Relaxed structures: CdAl4As4S

Biaxial strain was applied to CdAl4As4S in the (0001) plane. Positive strain is tensile. Indices refer to the conventional cell of the ordered crystal (R3m). The atoms and the rest of the lattice relaxed, so that the only stress is the imposed one.

CdAl4As4S (R3m), -0.75% biaxial strain in the (0001) plane, relaxed in r2SCAN (VASP):
{"group": "R3m", "cell": {"a": 3.998, "c": 49.867}, "sites": [["Al", "3a", 0, 0, 0.1999], ["Al", "3a", 0, 0, 0.4016], ["Al", "3a", 0, 0, 0.5989], ["Al", "3a", 0, 0, 0.8008], ["As", "3a", 0, 0, 0.0521], ["As", "3a", 0, 0, 0.2494], ["As", "3a", 0, 0, 0.451], ["As", "3a", 0, 0, 0.8502], ["Cd", "3a", 0, 0, 0.0004], ["S", "3a", 0, 0, 0.6444]]}

CdAl4As4S (R3m), -0.75% biaxial strain in the (0001) plane, relaxed in PBEsol (VASP):
{"group": "R3m", "cell": {"a": 3.998, "c": 49.752}, "sites": [["Al", "3a", 0, 0, 0.1993], ["Al", "3a", 0, 0, 0.4007], ["Al", "3a", 0, 0, 0.5988], ["Al", "3a", 0, 0, 0.7999], ["As", "3a", 0, 0, 0.1498], ["As", "3a", 0, 0, 0.5492], ["As", "3a", 0, 0, 0.7503], ["As", "3a", 0, 0, 0.9483], ["Cd", "3a", 0, 0, 0], ["S", "3a", 0, 0, 0.355]]}

CdAl4As4S (R3m), +0.75% biaxial strain in the (0001) plane, relaxed in r2SCAN (VASP):
{"group": "R3m", "cell": {"a": 4.058, "c": 49.466}, "sites": [["Al", "3a", 0, 0, 0.1998], ["Al", "3a", 0, 0, 0.4013], ["Al", "3a", 0, 0, 0.5988], ["Al", "3a", 0, 0, 0.8006], ["As", "3a", 0, 0, 0.0523], ["As", "3a", 0, 0, 0.2497], ["As", "3a", 0, 0, 0.4512], ["As", "3a", 0, 0, 0.8504], ["Cd", "3a", 0, 0, 0], ["S", "3a", 0, 0, 0.6446]]}

CdAl4As4S (R3m), +0.75% biaxial strain in the (0001) plane, relaxed in PBEsol (VASP):
{"group": "R3m", "cell": {"a": 4.059, "c": 49.312}, "sites": [["Al", "3a", 0, 0, 0.1996], ["Al", "3a", 0, 0, 0.4009], ["Al", "3a", 0, 0, 0.5991], ["Al", "3a", 0, 0, 0.8001], ["As", "3a", 0, 0, 0.1495], ["As", "3a", 0, 0, 0.5489], ["As", "3a", 0, 0, 0.75], ["As", "3a", 0, 0, 0.9481], ["Cd", "3a", 0, 0, 0.0004], ["S", "3a", 0, 0, 0.3548]]}

CdAl4As4S (R3m), +1.5% biaxial strain in the (0001) plane, relaxed in r2SCAN (VASP):
{"group": "R3m", "cell": {"a": 4.088, "c": 49.273}, "sites": [["Al", "3a", 0, 0, 0.1997], ["Al", "3a", 0, 0, 0.4012], ["Al", "3a", 0, 0, 0.5988], ["Al", "3a", 0, 0, 0.8005], ["As", "3a", 0, 0, 0.0524], ["As", "3a", 0, 0, 0.2498], ["As", "3a", 0, 0, 0.4513], ["As", "3a", 0, 0, 0.8506], ["Cd", "3a", 0, 0, 0.9998], ["S", "3a", 0, 0, 0.6448]]}

CdAl4As4S (R3m), +1.5% biaxial strain in the (0001) plane, relaxed in PBEsol (VASP):
{"group": "R3m", "cell": {"a": 4.089, "c": 49.101}, "sites": [["Al", "3a", 0, 0, 0.1997], ["Al", "3a", 0, 0, 0.4009], ["Al", "3a", 0, 0, 0.5992], ["Al", "3a", 0, 0, 0.8002], ["As", "3a", 0, 0, 0.1494], ["As", "3a", 0, 0, 0.5488], ["As", "3a", 0, 0, 0.7499], ["As", "3a", 0, 0, 0.948], ["Cd", "3a", 0, 0, 0.0005], ["S", "3a", 0, 0, 0.3546]]}

CdAl4As4S (R3m), +1.5% biaxial strain in the (0001) plane, other dimensions held, relaxed in r2SCAN (VASP):
{"group": "R3m", "cell": {"a": 4.088, "c": 49.665}, "sites": [["Al", "3a", 0, 0, 0.1998], ["Al", "3a", 0, 0, 0.4013], ["Al", "3a", 0, 0, 0.5988], ["Al", "3a", 0, 0, 0.8005], ["As", "3a", 0, 0, 0.0523], ["As", "3a", 0, 0, 0.2497], ["As", "3a", 0, 0, 0.4513], ["As", "3a", 0, 0, 0.8505], ["Cd", "3a", 0, 0, 0.9999], ["S", "3a", 0, 0, 0.6446]]}

CdAl4As4S (R3m), +1.5% biaxial strain in the (0001) plane, other dimensions held, relaxed in PBEsol (VASP):
{"group": "R3m", "cell": {"a": 4.089, "c": 49.53}, "sites": [["Al", "3a", 0, 0, 0.1996], ["Al", "3a", 0, 0, 0.4008], ["Al", "3a", 0, 0, 0.5991], ["Al", "3a", 0, 0, 0.8001], ["As", "3a", 0, 0, 0.1495], ["As", "3a", 0, 0, 0.5489], ["As", "3a", 0, 0, 0.75], ["As", "3a", 0, 0, 0.9481], ["Cd", "3a", 0, 0, 0.0004], ["S", "3a", 0, 0, 0.3548]]}
